Crystal record: MnRuPt6 (Fm-3m)

This crystal was modelled from MnRhPt6 (Fm-3m; itself a constructed crystal) by replacing Rh by Ru.

The geometry is from PBEsol (our DFT code, 420 eV cutoff) under symmetry constraints. Single-point runs followed with r2SCAN (VASP). Values from the machine-learned potential SevenNet-l3i5 follow a separate relaxation.

Computing times, on virtual CPUs of a shared AMD EPYC server
Method | k-points | One run
PBEsol (our DFT code) | 5×5×4 | 2.4 min on 1 CPU
r2SCAN (VASP) | 5×5×4 | not given
SevenNet-l3i5 | n/a | 2 s on 1 CPU
PBEsol+DMFT (w2dynamics) | 10×10×10 | not given
One run is the wall time to compute the 16-atom cell from scratch, at fixed geometry with those k-points, plus any analysis of its bands, orbitals and charges, which differs between methods. DMFT's k-points and times are for primitive cells, which can have fewer atoms, and one run covers its bands and all the iterations of its loop.

The formation energy's elemental references include antiferromagnetic fcc Mn. The density of states is a broadened average over interpolated bands, and can be 20% or more from the value at the Fermi level itself. Bulk MnRuPt6 was computed with one antiparallel order, which can lower its symmetry. At its relaxed geometry under PBEsol, the parallel order ends about 55 meV per magnetic atom higher, and no other order was tried.

Property | PBEsol | SevenNet-l3i5 | r2SCAN
Formation energy (eV/atom) | −0.150 | −0.161 | n/a
Volume per atom (Å³) | 14.58 | 15.17 | n/a
Bulk modulus (GPa) | n/a | 246 | n/a
Density of states within 0.4 eV of E_F (states/eV per atom) | 1.03 | n/a | 0.89

It has no band gap in PBEsol, and the states at the Fermi level are mainly Pt d and Ru d. The hybrid HSE06 in our DFT code has no result, as its electronic state failed the program's own checks. The hybrid HSEsol in our DFT code has no result, as its electronic state failed the program's own checks. Dynamical mean-field theory (PBEsol+DMFT in w2dynamics; U = 6 eV and J = 0.76 eV on Mn d; U = 4.7 eV and J = 0.62 eV on Ru d) describes the paramagnet at 600 K. Such results depend on U and J. The paramagnet is a metal whose carriers scatter off the localised d electrons of Mn, so no mass enhancement is given. It has unscreened d moments of up to 4.1 μB.

At 0 K, SevenNet-l3i5 finds no imaginary vibration in a supercell of 64 atoms.

The crystal is cubic (Fm-3m). Its 16-atom cell in extended XYZ format, in Å:
16
Lattice="0 3.8774 3.8774 0 -3.8774 3.8774 7.7559 0 0" pbc="T T T"
Mn 0 0 0
Mn 3.878 0 3.877
Ru 3.878 0 0
Ru 0 0 3.877
Pt 0 1.939 1.939
Pt 1.939 0 5.816
Pt 3.878 1.939 1.939
Pt 1.939 0 1.939
Pt 1.939 1.939 3.877
Pt 1.939 -1.939 3.877
Pt 3.878 -1.939 1.939
Pt 5.817 0 1.939
Pt 0 -1.939 1.939
Pt 5.817 0 5.816
Pt 5.817 -1.939 3.877
Pt 5.817 1.939 3.877